Relaxed surfaces of Na3PO4 (P-421c)

Miller indices refer to the conventional cell with roughly a = 10.8 Å, c = 6.7 Å. A slab's termination, or an adsorbate's site, needn't be the most stable one. Unless it was free, the lattice is the bulk crystal's, which may come from another functional.

A (201) slab (72 Na, 96 O and 24 P atoms), relaxed in r2SCAN:
192
Lattice="10.7981 0 0 0 17.2136 0 0 0 27.8307" pbc="T T F"
Na 2.801 14.691 7.921
Na 10.321 1.976 7.961
Na 5.676 11.123 8.059
O 10.541 4.137 8.331
O 8.025 17.003 8.332
O 4.458 13.213 8.438
Na 2.782 6.668 8.534
Na 10.723 7.704 8.501
O 9.596 13.926 8.463
Na 10.342 16.073 8.46
O 1.163 0.639 8.611
O 7.463 9.672 8.595
Na 2.43 3.465 8.697
O 1.884 8.78 8.655
Na 8.588 11.811 8.741
Na 5.689 16.558 8.683
Na 8.102 4.179 8.762
O 6.431 5.88 8.817
O 3.364 16.561 8.849
Na 5.674 8.023 9.041
O 4.145 9.89 9.011
O 4.083 4.913 9.139
O 0.263 11.983 9.154
Na 2.578 11.975 9.272
O 1.128 14.35 9.393
P 2.438 0.409 9.476
P 10.666 13.433 9.461
O 3.226 1.721 9.635
O 8.771 1.88 9.57
O 0.915 5.964 9.601
P 8.237 0.432 9.71
P 0.071 4.669 9.744
P 2.933 9.207 9.7
O 6.535 12.549 9.729
P 5.498 5.093 9.759
P 5.224 13.374 9.784
O 9.151 8.218 9.903
P 8.029 9.28 9.98
O 6.189 3.746 10.085
Na 8.007 14.743 10.15
O 5.55 14.843 10.09
O 3.456 7.943 10.431
O 6.924 0.402 10.529
Na 5.236 1.846 10.498
O 0.915 3.628 10.531
O 9.576 4.969 10.54
Na 0.064 10.208 10.543
O 9.298 16.805 10.49
O 2.334 10.184 10.73
O 8.599 10.528 10.68
Na 10.782 1.38 10.85
O 6.881 8.694 10.854
O 4.308 12.809 10.907
O 10.019 13.548 10.874
Na 3.079 15.023 10.869
O 1.983 17.173 10.896
Na 2.871 5.749 11.05
Na 7.732 6.397 11.048
Na 5.449 10.679 11.001
O 5.337 5.865 11.09
Na 8.124 3.155 11.382
Na 0.3 15.662 11.511
Na 10.474 7.108 11.605
Na 2.588 2.624 11.845
Na 8.07 12.386 11.81
Na 5.734 16.279 11.999
Na 5.123 7.84 12.137
Na 2.794 11.791 12.361
O 4.544 1.499 12.623
Na 2.391 8.588 12.623
O 10.748 9.162 12.58
O 7.438 14.678 12.619
Na 10.729 4.188 12.695
O 1.84 14.189 12.701
Na 8.408 17.058 12.748
O 9.556 2.07 12.822
Na 5.409 4.347 12.784
Na 8.304 9.252 12.775
Na 0.018 12.947 12.818
O 7.64 4.71 12.939
O 1.335 6.173 12.898
O 6.535 11.203 13.049
Na 5.406 13.307 13.05
O 3.156 4.466 13.134
O 4.291 10.045 13.122
Na 2.57 0.08 13.239
O 4.052 15.27 13.156
O 0.13 0.025 13.296
O 8.801 6.915 13.392
O 0.952 11.174 13.742
P 10.588 1.44 13.804
O 1.073 2.313 13.812
P 2.536 5.723 13.775
O 3.573 6.874 13.795
P 2.868 14.501 13.815
P 0.219 9.824 13.938
P 5.618 10.28 13.893
O 6.472 0.577 14.019
P 5.189 1.45 14.027
P 8.267 5.602 14.016
O 8.972 13.229 14.036
O 6.351 8.93 14.088
P 7.935 14.38 14.056
O 3.402 13.188 14.439
O 5.529 2.864 14.534
Na 7.969 2.81 14.591
O 9.451 4.833 14.675
O 9.69 10.058 14.709
O 8.555 15.637 14.697
Na 0.007 6.796 14.781
O 1.136 8.9 14.782
O 6.734 13.931 14.933
O 2.241 15.394 14.892
O 4.157 0.82 15.008
Na 5.417 7.156 15.012
Na 0.01 15.757 15.046
Na 3.009 3.045 15.083
O 7.239 5.915 15.13
Na 2.905 10.851 15.056
Na 5.33 15.915 15.136
O 9.943 1.391 15.208
O 2.039 5.425 15.212
Na 7.79 11.515 15.208
O 5.349 10.941 15.251
Na 8.193 8.312 15.47
Na 10.522 12.264 15.694
Na 0.335 3.824 15.832
Na 7.987 0.266 15.986
Na 2.671 7.717 16.021
Na 5.075 12.996 16.226
Na 5.699 4.441 16.32
Na 2.725 16.948 16.449
O 10.736 14.238 16.741
Na 0.05 9.424 16.829
Na 2.332 13.707 16.783
Na 8.27 14.355 16.781
O 7.382 2.931 16.935
O 9.707 7.294 16.923
Na 5.382 1.51 16.981
Na 8.478 5.08 16.962
O 4.62 6.556 16.957
O 1.482 11.409 16.977
O 7.733 9.919 17.101
O 3.2 9.575 17.151
Na 10.635 1.043 17.333
O 1.525 2.487 17.302
O 3.899 3.298 17.341
Na 5.463 9.895 17.287
O 4.177 15.134 17.291
O 6.314 16.476 17.3
O 8.855 12.161 17.399
O 0.151 5.261 17.74
Na 2.608 5.36 17.681
O 0.79 16.358 17.746
P 2.63 10.823 17.85
O 3.752 11.885 17.927
P 10.623 6.729 18.047
P 2.838 2.457 18.12
O 1.136 7.555 18.102
P 8.332 10.897 18.131
P 0.098 15.01 18.071
P 5.471 15.434 18.087
O 8.625 1.169 18.196
O 6.314 14.139 18.23
O 3.372 1.01 18.261
P 7.837 2.48 18.355
O 6.527 5.753 18.438
P 5.267 6.671 18.37
Na 7.977 8.129 18.559
O 5.662 8.12 18.677
O 9.482 15.19 18.691
O 9.544 10.214 18.82
Na 0.275 12.081 18.789
O 8.763 3.543 18.981
O 1.032 14.224 19.014
Na 0.29 3.545 19.148
Na 3.189 8.293 19.09
Na 2.703 15.925 19.068
Na 7.829 16.638 19.134
O 6.562 2.25 19.22
O 2.064 10.432 19.236
O 7.283 11.323 19.176
Na 5.324 12.399 19.33
Na 8.181 13.436 19.297
Na 4.943 4.03 19.371
O 4.197 6.178 19.368
O 9.857 6.89 19.393
O 2.626 3.1 19.499
O 5.142 15.966 19.5
Na 0.277 8.98 19.772
Na 4.922 0.913 19.87
Na 8.2 5.413 19.909

A (201) slab (72 Na, 96 O and 24 P atoms), relaxed in r2SCAN:
192
Lattice="10.7981 0 0 0 17.2136 0 0 0 27.3549" pbc="T T F"
Na 2.819 14.756 7.735
Na 5.682 11.156 7.841
Na 4.05 3.24 7.956
Na 0.058 2.304 8.061
O 10.431 4.465 8.054
Na 2.629 6.724 8.227
O 9.66 13.958 8.211
Na 10.335 16.134 8.152
O 7.973 16.962 8.167
O 1.283 0.5 8.329
Na 10.646 7.586 8.266
O 7.478 9.701 8.341
O 4.494 13.285 8.252
Na 8.181 4.157 8.405
O 4.263 5.339 8.524
O 1.798 8.805 8.512
Na 8.63 11.834 8.51
Na 5.76 16.519 8.51
O 6.723 5.993 8.655
Na 5.665 8.058 8.718
O 4.099 9.902 8.703
O 3.511 16.556 8.734
O 0.305 12.014 8.942
Na 2.615 12.008 9.07
P 2.531 0.422 9.239
P 10.705 13.465 9.236
O 1.171 14.379 9.208
O 3.285 1.771 9.294
O 8.888 1.878 9.252
O 6.002 3.672 9.265
P 5.599 5.175 9.304
P 8.299 0.463 9.482
P 0.065 4.742 9.511
O 0.951 6.011 9.529
P 2.931 9.223 9.473
O 6.563 12.546 9.514
P 5.269 13.396 9.597
O 9.15 8.238 9.67
P 8.03 9.301 9.73
O 5.633 14.846 9.947
Na 8.073 14.783 9.907
O 0.829 3.537 10.122
O 3.506 7.963 10.176
Na 0.106 10.146 10.223
O 9.361 16.822 10.245
O 7.034 0.531 10.384
Na 5.296 1.88 10.355
O 9.606 4.994 10.39
O 8.611 10.54 10.438
O 2.399 10.21 10.53
O 6.867 8.716 10.586
O 10.022 13.581 10.633
O 2.068 0.082 10.689
Na 0.018 1.336 10.675
Na 2.956 5.744 10.718
O 4.344 12.822 10.709
Na 3.138 15.049 10.687
O 5.385 5.645 10.759
Na 7.808 6.43 10.756
Na 5.43 10.667 10.785
Na 8.234 3.161 11.096
Na 0.356 15.675 11.232
Na 10.523 7.127 11.37
Na 2.574 2.607 11.483
Na 8.069 12.408 11.553
Na 5.184 7.772 11.847
Na 5.778 16.307 11.804
Na 2.834 11.793 12.164
O 10.793 9.194 12.326
O 4.555 1.495 12.397
Na 10.78 4.189 12.422
Na 2.441 8.57 12.385
O 7.507 14.711 12.424
Na 8.345 9.269 12.513
Na 0.048 12.904 12.537
O 1.841 14.228 12.506
Na 8.419 17.073 12.52
O 9.571 2.063 12.575
Na 5.391 4.508 12.715
O 7.648 4.689 12.658
O 1.384 6.212 12.653
O 3.12 4.416 12.806
O 6.564 11.213 12.822
Na 5.438 13.324 12.839
O 4.326 10.036 12.9
O 0.127 0.011 13.047
Na 2.583 0.117 13.041
O 4.068 15.29 12.958
O 8.811 6.9 13.13
P 2.58 5.69 13.486
O 3.689 6.778 13.49
O 1.002 11.183 13.532
P 10.598 1.429 13.556
O 1.089 2.291 13.551
P 2.881 14.524 13.617
P 8.28 5.58 13.738
P 0.26 9.834 13.695
P 5.659 10.269 13.66
O 6.488 0.599 13.804
P 5.199 1.46 13.799
O 6.401 8.92 13.823
O 9.088 13.326 13.865
P 7.979 14.413 13.869
O 3.412 13.203 14.225
Na 7.982 2.773 14.314
O 5.526 2.879 14.308
O 9.467 4.813 14.397
Na 0.039 6.78 14.516
O 1.165 8.89 14.533
O 9.725 10.067 14.455
O 8.519 15.687 14.549
Na 10.79 15.595 14.64
O 6.783 13.891 14.701
O 2.249 15.415 14.696
O 4.172 0.827 14.78
Na 3.02 3.031 14.835
O 7.24 5.876 14.849
Na 5.447 7.2 14.818
Na 2.946 10.834 14.842
O 2.108 5.392 14.931
Na 5.381 15.914 14.933
O 9.954 1.394 14.958
O 5.394 10.91 15.029
Na 7.84 11.533 14.969
Na 8.233 8.31 15.191
Na 10.583 12.331 15.507
Na 0.379 3.796 15.551
Na 2.67 7.695 15.802
Na 7.973 0.283 15.872
Na 5.124 12.977 15.985
Na 5.755 4.428 16.123
Na 2.835 16.943 16.259
O 9.743 7.281 16.646
Na 0.031 9.436 16.57
Na 2.409 13.673 16.599
Na 8.355 14.359 16.637
O 10.784 14.458 16.596
Na 5.417 1.554 16.679
O 7.467 2.807 16.666
Na 8.537 5.054 16.668
O 4.623 6.523 16.722
O 7.799 9.894 16.825
O 1.468 11.388 16.769
O 3.212 9.563 16.917
Na 10.695 1.01 16.999
O 1.635 2.359 16.971
O 4.207 15.109 16.965
O 3.962 3.282 17.11
Na 5.505 9.957 17.132
O 8.905 12.14 17.178
O 6.228 16.566 17.233
O 0.234 5.258 17.408
Na 2.674 5.32 17.448
P 2.631 10.803 17.625
O 3.751 11.866 17.685
P 10.669 6.708 17.758
O 1.164 7.557 17.841
O 6.351 14.092 17.826
P 5.464 15.361 17.844
P 2.9 2.426 17.873
P 8.33 10.88 17.882
O 3.489 1.012 18.103
O 8.684 1.119 18.061
P 7.93 2.468 18.115
O 6.57 5.724 18.147
P 5.306 6.638 18.119
P 0.2 14.928 18.05
O 0.603 16.431 18.09
Na 8.014 8.095 18.285
O 5.704 8.089 18.412
O 8.91 3.547 18.621
Na 0.266 12.045 18.637
O 9.498 10.201 18.652
O 1.324 14.111 18.7
Na 0.361 3.584 18.845
Na 3.231 8.27 18.845
O 7.197 11.299 18.843
O 9.662 14.764 18.831
O 6.682 2.39 19.026
O 2.079 10.402 19.014
Na 2.782 15.946 18.95
O 4.261 6.145 19.144
O 9.893 6.818 19.103
Na 5.247 12.518 19.089
Na 8.028 13.38 19.128
O 2.574 3.141 19.188
Na 4.936 3.969 19.203
Na 5.457 0.586 19.294
O 5.032 15.638 19.301
Na 9.449 16.863 19.399
Na 0.283 8.947 19.514
Na 8.218 5.348 19.62

A (110) slab (48 Na, 64 O and 16 P atoms), relaxed in r2SCAN with the first 52 atoms held:
128
Lattice="6.7028 0 0 0 15.2708 0 0 0 30.0908" pbc="T T F"
O 4.486 9.184 11.879
O 1.134 13.722 11.879
Na 2.085 9.328 12.815
Na 5.436 13.578 12.815
P 4.884 1.904 12.915
P 1.532 5.731 12.915
O 5.349 11.298 12.967
O 1.998 11.608 12.967
P 5.171 9.765 13.141
P 1.819 13.141 13.141
O 5.77 0.655 13.151
O 2.419 6.981 13.151
O 6.552 9.121 13.345
O 3.2 13.786 13.345
Na 1.267 2.231 13.353
Na 4.618 5.405 13.353
O 5.568 3.166 13.497
O 2.217 4.469 13.497
O 3.503 1.7 13.56
O 0.151 5.935 13.56
O 4.284 9.53 14.391
O 0.933 13.377 14.391
Na 0.281 11.116 14.862
Na 3.633 11.79 14.862
Na 0 0 15.045
Na 3.351 0 15.045
Na 0 7.635 15.045
Na 3.351 7.635 15.045
Na 3.633 3.48 15.229
Na 0.281 4.155 15.229
O 0.933 1.894 15.7
O 4.284 5.741 15.7
O 0.151 9.336 16.531
O 3.503 13.571 16.531
O 2.217 10.802 16.594
O 5.568 12.104 16.594
O 3.2 1.485 16.746
O 6.552 6.15 16.746
Na 4.618 9.866 16.738
Na 1.267 13.04 16.738
P 1.819 2.13 16.95
P 5.171 5.505 16.95
O 2.419 8.29 16.94
O 5.77 14.616 16.94
O 1.998 3.663 17.124
O 5.349 3.973 17.124
P 1.532 9.54 17.175
P 4.884 13.366 17.175
Na 5.436 1.693 17.276
Na 2.085 5.943 17.276
O 1.134 1.549 18.212
O 4.486 6.087 18.212
Na 3.414 11.233 7.911
Na 0.063 11.673 7.911
Na 3.561 0.38 8.187
Na 0.21 7.255 8.187
O 0.434 9.489 8.215
O 3.786 13.418 8.215
O 2.904 9.181 8.725
O 6.255 13.725 8.725
Na 4.913 3.126 8.85
Na 1.561 4.509 8.85
O 0.221 2.186 8.893
O 2.741 2.514 8.852
O 6.093 5.121 8.852
O 3.573 5.45 8.893
P 1.569 9.701 9.255
P 4.921 13.205 9.255
O 1.703 11.252 9.466
O 5.054 11.654 9.466
O 1.825 0.32 9.56
P 1.545 1.826 9.563
P 4.897 5.809 9.563
O 5.176 7.316 9.56
Na 5.06 9.412 9.599
Na 1.708 13.494 9.599
O 1.187 9.05 10.597
O 4.538 13.856 10.597
Na 6.353 0.254 10.795
Na 3.002 7.381 10.795
O 1.465 2.265 11.056
O 4.817 5.371 11.056
Na 3.114 3.798 11.287
Na 6.465 3.838 11.287
Na 0.289 11.351 11.329
Na 3.641 11.555 11.329
O 4.735 2.072 11.38
O 1.384 5.564 11.38
Na 3.017 0.183 11.585
Na 6.369 7.452 11.585
Na 6.398 7.888 18.54
Na 3.047 15.018 18.54
O 1.348 9.717 18.706
O 4.699 13.189 18.706
Na 0.36 3.837 18.808
Na 3.711 3.798 18.808
Na 6.35 11.444 18.846
Na 2.999 11.462 18.846
O 4.68 9.668 18.96
O 1.329 13.238 18.96
Na 3.01 7.901 19.206
Na 6.361 15.005 19.206
O 4.632 1.447 19.532
O 1.281 6.188 19.532
Na 2.169 1.642 20.424
Na 5.521 5.993 20.424
P 4.861 9.532 20.502
P 1.51 13.374 20.502
O 5.346 3.626 20.582
O 1.995 4.009 20.582
P 5.128 2.083 20.843
P 1.776 5.552 20.843
O 5.593 8.194 20.793
O 2.242 14.712 20.793
Na 1.283 10.152 21.044
O 5.689 10.714 21.01
O 2.338 12.193 21.01
Na 4.635 12.754 21.044
O 3.459 9.44 21.147
O 0.108 13.467 21.147
O 6.509 1.525 21.281
O 3.157 6.111 21.281
O 4.092 1.949 21.969
O 0.741 5.686 21.969
Na 0.355 3.543 22.111
Na 3.707 4.092 22.111
Na 3.991 7.771 22.408
Na 0.64 15.135 22.408

A (301) slab (96 Na, 128 O and 32 P atoms), relaxed in r2SCAN with the first 118 atoms held:
256
Lattice="10.7981 0 0 0 22.8243 0 0 0 29.3259" pbc="T T F"
P 10.639 9.402 11.729
Na 0 14.851 11.765
Na 10.418 20.472 11.804
Na 0 3.749 11.932
O 4.06 6.04 11.89
Na 5.399 15.162 11.932
O 9.459 12.871 11.974
Na 5.399 4.06 12.098
P 5.24 9.509 12.135
Na 5.019 21.263 12.059
O 6.543 8.678 12.235
Na 8.173 16.457 12.196
Na 7.99 10.858 12.267
O 5.551 11.01 12.259
O 7.202 13.925 12.262
O 2.065 13.621 12.403
O 10.646 22.689 12.402
O 6.52 1.923 12.471
Na 2.331 22.148 12.496
Na 8.207 22.766 12.533
O 4.255 0.819 12.702
P 2.853 5.428 12.652
Na 3.068 11.231 12.762
P 7.945 5.277 12.933
Na 2.625 16.097 12.866
O 0.876 2.075 13.078
O 8.996 4.157 13.145
O 9.922 9.686 13.073
O 1.339 19.837 13.17
O 8.546 6.641 13.312
O 4.278 9.096 13.282
Na 0.38 12.083 13.258
Na 0 17.804 13.351
P 5.558 1.195 13.45
O 3.334 4.208 13.476
Na 0 6.702 13.517
Na 5.399 18.114 13.517
O 7.651 18.319 13.455
P 0.159 0.797 13.584
O 2.252 6.497 13.58
O 8.733 20.609 13.558
Na 5.399 7.012 13.684
O 3.147 18.175 13.723
Na 5.779 12.733 13.777
O 9.678 15.72 13.752
O 6.739 4.979 13.864
O 3.597 20.66 13.889
O 4.523 15.131 13.961
O 6.275 22.741 13.956
P 2.546 19.539 14.102
Na 8.024 8.719 14.168
O 9.654 1.173 14.332
Na 8.467 13.585 14.273
P 8.252 19.389 14.383
Na 2.808 2.05 14.501
Na 7.73 2.669 14.539
O 1.121 0.069 14.563
O 5.247 2.127 14.632
O 7.464 11.195 14.632
Na 2.774 8.359 14.839
O 1.802 10.891 14.772
O 0.152 13.806 14.775
Na 2.591 13.958 14.768
O 1.144 16.138 14.8
P 10.639 15.307 14.9
Na 0 20.756 14.936
Na 10.418 3.553 14.975
Na 0 9.655 15.103
O 4.06 11.945 15.061
O 9.459 18.777 15.145
Na 5.399 21.067 15.103
Na 5.019 4.344 15.23
Na 5.399 9.965 15.269
P 5.24 15.415 15.306
O 6.543 14.584 15.406
Na 7.99 16.764 15.438
O 5.551 16.915 15.43
O 7.202 19.83 15.433
Na 8.173 22.363 15.367
O 10.646 5.77 15.573
O 6.52 7.828 15.642
O 2.065 19.526 15.574
Na 2.331 5.229 15.667
Na 8.207 5.847 15.704
P 2.853 11.333 15.823
O 4.255 6.724 15.873
Na 3.068 17.136 15.933
Na 2.625 22.003 16.037
P 7.945 11.182 16.104
O 0.876 7.98 16.249
O 9.922 15.591 16.245
O 1.339 2.918 16.341
O 8.996 10.062 16.316
Na 0.38 17.988 16.429
Na 0 0.885 16.522
O 8.546 12.546 16.483
O 4.278 15.001 16.453
O 7.651 1.4 16.626
P 5.558 7.1 16.621
O 3.334 10.113 16.647
Na 5.399 1.195 16.688
O 8.733 3.689 16.729
Na 0 12.607 16.688
P 0.159 6.702 16.755
O 2.252 12.402 16.751
O 3.147 1.256 16.894
Na 5.399 12.918 16.855
Na 5.779 18.638 16.948
O 9.678 21.626 16.923
O 6.739 10.885 17.035
O 3.597 3.741 17.06
O 6.275 5.822 17.127
O 4.523 21.036 17.132
P 2.546 2.62 17.273
Na 8.024 14.624 17.339
Na 8.467 19.49 17.444
O 9.654 7.078 17.503
P 8.252 2.47 17.554
Na 5.721 1.09 7.576
O 9.559 3.91 7.57
O 4.493 3.061 7.688
Na 8.714 1.868 8.163
O 7.514 22.545 8.344
Na 2.528 2.054 8.356
O 1.959 21.637 8.435
O 0.965 4.896 8.524
Na 10.763 20.637 8.605
P 10.596 3.904 8.699
O 4.217 22.763 8.723
Na 7.823 4.806 8.759
Na 2.796 19.505 8.751
O 0.341 2.468 8.914
P 5.224 3.566 8.931
O 5.446 5.098 8.942
Na 10.429 14.829 8.963
Na 5.737 20.951 8.992
O 6.595 2.831 9.061
O 10.583 16.992 9.054
O 6.493 18.805 9.279
Na 2.972 4.982 9.509
Na 8.141 17.111 9.461
P 2.962 22.217 9.452
Na 2.601 16.29 9.573
O 4.13 17.899 9.664
P 8.046 22.379 9.785
Na 2.763 10.307 9.923
O 0.911 19.067 9.944
O 9.157 21.31 9.908
O 9.804 4.335 10.002
O 1.294 13.763 9.997
O 4.349 3.201 10.18
Na 0.318 6.176 10.246
Na 10.384 11.808 10.2
O 7.758 12.575 10.166
O 2.326 0.528 10.278
Na 0.075 0.696 10.286
O 8.609 0.902 10.279
P 0.14 17.784 10.33
P 5.527 18.156 10.296
Na 5.528 12.353 10.43
O 3.422 21.082 10.407
Na 5.451 1.097 10.519
Na 5.593 6.76 10.507
O 8.827 14.858 10.546
O 9.62 9.688 10.614
O 3.252 12.255 10.612
O 3.552 14.73 10.732
O 6.876 21.942 10.722
O 4.502 9.169 10.807
O 6.21 16.869 10.822
P 2.542 13.587 10.923
Na 8.037 2.959 11.015
O 9.65 18.15 11.114
P 8.283 13.563 11.209
Na 8.405 7.746 11.333
O 1.06 16.929 11.257
Na 7.723 19.673 11.31
Na 2.859 19.019 11.4
O 7.422 5.359 11.475
O 5.328 19.119 11.492
Na 2.767 2.362 11.594
O 1.802 5.003 11.602
O 0.289 7.92 11.639
O 1.104 10.296 11.57
Na 2.653 8.102 11.913
Na 7.727 8.568 17.59
O 1.073 5.926 17.745
Na 2.886 8.05 17.734
O 5.291 8.018 17.81
O 7.423 17.273 17.791
Na 10.778 3.844 17.852
Na 2.751 14.15 18.028
O 3.921 17.802 18.113
O 0.183 19.815 18.082
Na 2.595 19.866 18.056
P 10.593 21.295 18.142
O 1.072 22.185 18.083
Na 10.399 9.395 18.217
O 1.56 16.936 18.155
O 9.502 1.877 18.263
Na 5.436 4.081 18.266
Na 5.407 15.939 18.264
Na 7.909 22.712 18.441
Na 8.039 5.424 18.509
Na 5.154 10.245 18.469
Na 10.654 15.52 18.461
P 5.206 21.328 18.503
O 7.243 2.973 18.59
O 5.609 22.807 18.583
O 2.052 2.627 18.749
O 10.713 11.514 18.706
O 6.471 20.428 18.679
Na 8.203 11.623 18.82
Na 2.337 10.962 18.915
O 6.368 13.793 18.947
Na 3.167 0.242 18.965
P 2.831 17.142 19.02
Na 2.58 5.045 19.07
O 4.19 12.525 19.12
P 7.864 17.166 19.281
O 0.722 13.769 19.436
O 8.682 15.872 19.432
O 9.795 21.646 19.432
Na 0.174 0.945 19.543
O 8.397 9.434 19.519
O 3.376 15.791 19.538
O 1.41 8.597 19.623
O 8.754 18.373 19.646
O 4.158 20.998 19.583
Na 0.252 18.362 19.784
Na 10.507 7.121 19.918
O 3.785 9.297 19.922
P 0.095 12.438 19.935
P 5.464 12.944 19.899
O 7.914 7.004 20.036
Na 5.488 7.5 20.049
Na 4.899 18.893 19.984
O 3.213 6.869 20.081
O 6.577 17.134 20.161
O 2.539 18.106 20.179
O 6.257 11.687 20.329
Na 8.12 20.332 20.27
P 2.712 8.297 20.451
O 9.492 12.632 20.582
P 8.147 8.402 20.668
Na 7.957 14.236 20.651
Na 2.679 13.574 20.763
O 1.097 11.807 20.925
Na 4.967 15.924 21.129
O 5.083 13.757 21.153
O 6.888 8.852 21.439
Na 8.134 10.942 21.432
O 9.413 8.425 21.54
Na 5.005 10.085 21.603
Na 0.552 9.669 21.652
O 2.485 8.512 21.932

A (110) slab (48 Na, 64 O and 16 P atoms), relaxed in r2SCAN:
128
Lattice="6.7028 0 0 0 15.2708 0 0 0 30.0908" pbc="T T F"
O 4.236 1.939 7.518
Na 2.816 3.791 7.605
O 1.539 5.76 7.607
Na 2.757 0.092 7.752
Na 6.32 7.575 7.777
Na 3.855 11.547 7.764
O 1.194 13.639 8.042
O 4.58 9.361 8.077
Na 5.768 13.691 8.927
P 4.447 1.871 9.044
P 1.367 5.775 9.132
Na 2.362 9.187 9.084
O 3.445 13.63 9.126
O 2.113 11.53 9.239
P 1.989 13.071 9.224
O 0.061 9.184 9.343
P 5.363 9.826 9.333
O 5.463 11.37 9.357
O 5.452 0.756 9.463
O 6.587 6.032 9.51
O 3.029 1.579 9.634
O 4.98 3.214 9.613
Na 0.709 2.313 9.653
O 1.831 4.401 9.715
Na 4.441 5.423 9.748
O 2.238 6.897 9.762
O 4.58 9.4 10.609
O 1.334 13.518 10.566
Na 0.497 11.15 11.017
Na 0.161 7.698 11.12
Na 3.801 11.768 11.062
Na 3.315 15.131 11.073
Na 0.025 15.245 11.183
Na 3.406 3.415 11.369
Na 3.506 7.653 11.376
Na 0.25 4.219 11.546
O 0.734 1.925 11.967
O 4.138 5.638 12
O 0.321 9.352 12.676
O 3.682 13.55 12.658
O 3.075 1.409 12.819
O 6.47 6.183 12.825
O 2.404 10.788 12.771
O 5.773 12.127 12.788
Na 4.814 9.906 12.932
Na 1.434 13.062 12.926
P 1.735 2.097 13.143
O 5.917 14.634 13.131
P 5.134 5.491 13.177
O 2.539 8.284 13.213
O 1.973 3.626 13.308
P 5.046 13.377 13.348
Na 5.377 1.675 13.381
O 5.386 3.975 13.383
Na 2.077 5.938 13.43
P 1.676 9.558 13.373
O 1.14 1.533 14.453
O 4.53 6.094 14.464
Na 6.51 7.812 14.662
Na 3.133 15.099 14.689
O 1.451 9.784 14.89
O 4.826 13.207 14.877
Na 3.681 3.768 15.019
Na 3.137 11.484 15.029
Na 0.33 3.768 15.072
Na 6.489 11.484 15.062
O 4.802 9.784 15.2
O 1.475 13.207 15.214
Na 3.158 7.812 15.428
Na 6.485 15.099 15.402
O 4.491 1.533 15.638
O 1.179 6.094 15.627
Na 2.026 1.675 16.71
O 2.035 3.975 16.708
Na 5.428 5.938 16.661
P 5.028 9.558 16.718
P 1.695 13.377 16.743
O 5.324 3.626 16.783
P 5.086 2.097 16.948
P 1.783 5.491 16.914
O 5.89 8.284 16.878
O 2.566 14.634 16.96
Na 1.463 9.906 17.159
Na 4.785 13.062 17.165
O 6.427 1.409 17.272
O 3.119 6.183 17.266
O 5.755 10.788 17.32
O 2.422 12.127 17.303
O 3.672 9.352 17.414
O 0.331 13.55 17.433
O 4.085 1.925 18.124
O 0.787 5.638 18.091
Na 3.602 4.219 18.545
Na 0.054 3.415 18.721
Na 0.155 7.653 18.715
Na 3.376 15.245 18.908
Na 3.512 7.698 18.971
Na 0.45 11.768 19.029
Na 6.666 15.131 19.018
Na 3.848 11.15 19.074
O 1.228 9.4 19.481
O 4.685 13.518 19.524
Na 1.09 5.423 20.343
O 5.589 6.897 20.329
Na 4.061 2.313 20.438
O 5.182 4.401 20.376
O 6.38 1.579 20.457
O 1.628 3.214 20.478
O 2.101 0.756 20.628
O 3.235 6.032 20.581
O 3.412 9.184 20.747
O 2.112 11.37 20.734
P 2.011 9.826 20.758
O 5.464 11.53 20.852
P 5.34 13.071 20.867
P 1.096 1.871 21.047
P 4.718 5.775 20.958
Na 5.713 9.187 21.007
O 0.094 13.63 20.964
Na 2.416 13.691 21.164
O 1.228 9.361 22.014
O 4.546 13.639 22.049
Na 6.109 0.092 22.339
Na 2.969 7.575 22.313
Na 0.504 11.547 22.327
Na 6.168 3.791 22.485
O 4.89 5.76 22.484
O 0.885 1.939 22.573

A (100) slab (24 Na, 32 O and 8 P atoms), relaxed in r2SCAN with the first 26 atoms held:
64
Lattice="6.7028 0 0 0 10.7981 0 0 0 25.4224" pbc="T T F"
Na 1.267 2.625 11.089
O 3.503 3.147 11.318
P 4.884 8.252 11.31
Na 2.999 0 11.47
Na 6.351 0 11.47
Na 0 5.399 11.47
Na 3.351 5.399 11.47
P 4.884 2.546 11.629
O 3.503 7.651 11.622
Na 1.267 8.173 11.85
O 5.77 3.597 12.346
O 4.705 1.339 12.59
O 5.568 8.733 12.613
O 1.354 1.121 12.809
O 0.933 6.275 13.272
O 2.217 9.654 13.534
O 3.2 5.247 13.722
Na 3.07 2.808 13.801
P 1.532 0.159 14.016
Na 3.633 7.73 14.06
Na 4.618 10.418 14.094
Na 5.436 5.019 14.244
Na 6.422 2.331 14.278
P 1.819 5.558 14.322
Na 0.281 8.207 14.537
O 0.151 10.646 14.616
O 1.837 4.18 7.541
O 2.688 9.991 8.017
O 0.27 0.073 8.219
Na 0.557 2.426 8.249
O 1.103 6.553 8.329
P 1.864 5.245 8.634
Na 4.691 0.179 8.721
Na 5.631 5.733 8.804
Na 6.636 8.5 8.808
P 1.637 10.649 8.903
O 3.35 5.579 9.019
Na 3.42 3.072 9.063
Na 2.909 7.987 9.104
O 2.186 1.213 9.43
O 1.182 4.579 9.881
O 1.381 9.717 10.146
O 5.546 2.081 10.293
O 4.736 9.447 10.34
O 5.773 7.196 10.599
O 1.132 4.279 14.855
O 2.384 0.862 15.102
O 4.726 3.284 15.385
O 1.999 6.547 15.533
O 5.232 7.017 15.59
O 4.457 9.358 16.219
Na 1.337 2.906 16.819
P 5.121 8.052 16.757
Na 6.524 10.554 16.795
Na 3.705 0.637 16.879
P 4.967 3.029 16.891
Na 3.807 5.454 16.853
Na 0.2 5.918 16.875
O 5.808 1.732 17.028
Na 2.238 8.206 17.095
O 6.594 8.348 17.18
O 3.569 2.869 17.539
O 5.76 4.203 17.479
O 4.245 7.469 17.856
